Relaxed surfaces of FeCu3Ta2Cs6Se4S8 (Fddd)

Miller indices refer to the conventional cell with roughly a = 17.1 Å, b = 14.3 Å, c = 25.1 Å. A slab's termination, or an adsorbate's site, needn't be the most stable one. Unless it was free, the lattice is the bulk crystal's, which may come from another functional.

A (001) slab (12 Cs, 6 Cu, 2 Fe, 16 S, 8 Se and 4 Ta atoms, net moment 6 μB), relaxed in r2SCAN:
48
Lattice="11.1086 0 0 -1.8633 10.9513 0 0 0 26.2071" pbc="T T F"
Cs 1.696 0.979 8.343
Cs 8.481 4.497 8.343
Cs 4.157 8.213 8.31
Se 5.246 0.893 8.741
S 9.186 0.961 8.692
S 0.991 4.515 8.692
Se 4.931 4.583 8.741
S 7.753 8.118 8.663
S 0.561 8.309 8.663
Ta 0.761 6.422 9.931
Cu -1.397 8.213 9.934
Ta 7.553 10.005 9.931
Cu 7.246 0.886 10.032
Cu 2.931 4.589 10.032
Fe 5.089 2.738 10.094
S 9.985 6.283 11.218
S 2.634 6.565 11.245
S 5.68 9.861 11.245
S -1.671 10.144 11.218
Se 3.193 2.669 11.435
Se 6.984 2.806 11.435
Cs -0.466 2.738 11.683
Cs 6.287 6.359 11.851
Cs 2.027 10.068 11.851
Cs 0.733 6.359 14.356
Cs 7.581 10.068 14.356
Cs 5.089 2.738 14.524
Se 8.747 2.669 14.772
Se 1.43 2.806 14.772
S 4.43 6.283 14.989
S 8.188 6.565 14.963
S 0.126 9.861 14.963
S 3.884 10.144 14.989
Fe -0.466 2.738 16.113
Cu 1.691 0.886 16.175
Cu 8.486 4.589 16.175
Ta 6.315 6.422 16.276
Cu 4.157 8.213 16.273
Ta 1.999 10.005 16.276
Se 10.8 0.893 17.466
S 3.632 0.961 17.515
S 6.545 4.515 17.515
Se -0.623 4.583 17.466
S 2.199 8.118 17.544
S 6.115 8.309 17.544
Cs 7.251 0.979 17.864
Cs 2.926 4.497 17.864
Cs -1.397 8.213 17.897

A (011) slab (24 Cs, 12 Cu, 4 Fe, 32 S, 16 Se and 8 Ta atoms, net moment 12 μB), relaxed in r2SCAN:
96
Lattice="14.3662 0 0 0 16.9765 0 0 0 27.1057" pbc="T T F"
Cs 10.415 0.968 8.415
Cs 10.437 6.532 8.361
Cs 3.254 10.445 8.361
Cs 3.232 16.009 8.415
Cs 3.238 4.686 8.5
Cs 10.421 12.29 8.5
Se 13.821 4.949 8.648
Se 6.638 12.027 8.648
S 6.501 0.817 8.66
S 6.561 6.436 8.696
S 13.744 10.541 8.696
S 13.684 16.16 8.66
S 1.698 1.876 9.827
S 8.882 15.1 9.827
S 8.882 3.697 9.878
S 1.699 13.279 9.878
Se 1.815 7.618 9.962
Se 8.999 9.359 9.962
Ta 14.275 0.559 10.376
Cu 7.103 2.245 10.411
Cu 14.359 3.412 10.383
Ta 7.127 5.06 10.42
Cu 7.161 7.896 10.433
Cu 14.344 9.08 10.433
Ta 14.31 11.916 10.42
Cu 7.176 13.564 10.383
Cu 14.286 14.731 10.411
Ta 7.092 16.417 10.376
Fe 0.036 6.236 10.451
Fe 7.219 10.741 10.451
S 12.575 1.981 10.965
S 5.396 3.696 11.039
Se 12.591 7.56 11.002
Se 5.408 9.416 11.002
S 12.579 13.281 11.039
S 5.392 14.996 10.965
S 7.633 0.779 12.145
S 0.45 16.197 12.145
Se 0.672 4.835 12.191
S 7.692 6.414 12.176
S 0.509 10.562 12.176
Se 7.855 12.141 12.191
Cs 3.729 0.834 12.686
Cs 11.003 4.801 12.653
Cs 3.914 6.518 12.73
Cs 11.097 10.459 12.73
Cs 3.82 12.176 12.653
Cs 10.912 16.142 12.686
Cs 14.027 1.97 14.375
Cs 14.211 7.654 14.42
Cs 7.028 9.323 14.42
Cs 6.844 15.006 14.375
Cs 6.938 3.688 14.453
Cs 14.121 13.289 14.453
S 10.248 2.074 14.93
Se 2.903 3.653 14.914
Se 10.086 13.323 14.914
S 3.065 14.903 14.93
S 10.308 7.709 14.961
S 3.125 9.267 14.961
Se 5.35 0.928 16.103
S 12.545 4.793 16.067
S 5.365 6.507 16.14
S 12.548 10.469 16.14
S 5.362 12.184 16.067
Se 12.533 16.049 16.103
Cu 10.78 0.592 16.673
Fe 3.539 2.253 16.655
Ta 10.814 3.428 16.685
Cu 3.582 5.076 16.722
Cu 10.838 6.243 16.695
Ta 3.666 7.929 16.73
Ta 10.849 9.047 16.73
Cu 3.655 10.733 16.695
Cu 10.765 11.901 16.722
Ta 3.631 13.549 16.685
Fe 10.722 14.724 16.655
Cu 3.597 16.384 16.673
Se 1.759 0.871 17.143
Se 8.942 16.106 17.143
S 9.059 4.791 17.228
S 1.875 12.185 17.228
S 1.876 6.612 17.279
S 9.059 10.365 17.279
S 11.379 2.052 18.41
S 11.439 7.672 18.445
S 4.256 9.305 18.445
S 4.196 14.924 18.41
Se 4.12 3.539 18.458
Se 11.303 13.438 18.458
Cs 0.336 3.802 18.605
Cs 7.519 13.174 18.605
Cs 7.504 1.957 18.745
Cs 7.526 7.52 18.691
Cs 0.343 9.456 18.691
Cs 0.32 15.02 18.745
